Relaxed structures from a DFT study of the gas-phase abstraction Ir(acac)(CO)2 + H → Ir(CH3C(O)CHC(CH2)O)(CO)2 + H2; acac: acetylacetonate

They can include metastable forms and fragments. Learned potentials proposed many of the starting structures.

The reactants' complex (7 C, 8 H, 1 Ir and 4 O atoms, doublet), relaxed in ωB97X-D3(BJ):
20
pbc="F F F"
Ir -0.188 1.839 -0.608
C 0.632 -0.689 2.825
H -0.141 -0.251 3.475
H 1.596 -0.244 3.116
H 0.669 -1.775 2.978
C 0.334 -0.319 1.394
O 0.284 0.936 1.179
C 0.155 -1.33 0.437
H 0.225 -2.361 0.783
C -0.038 -1.128 -0.939
C -0.118 -2.315 -1.865
H 0.67 -2.229 -2.627
H -0.012 -3.269 -1.333
H -1.086 -2.293 -2.39
O -0.146 -0.002 -1.525
C -0.423 2.638 -2.281
O -0.615 3.092 -3.313
C -0.032 3.506 0.223
O 0.025 4.509 0.77
H -1.791 1.685 -0.301
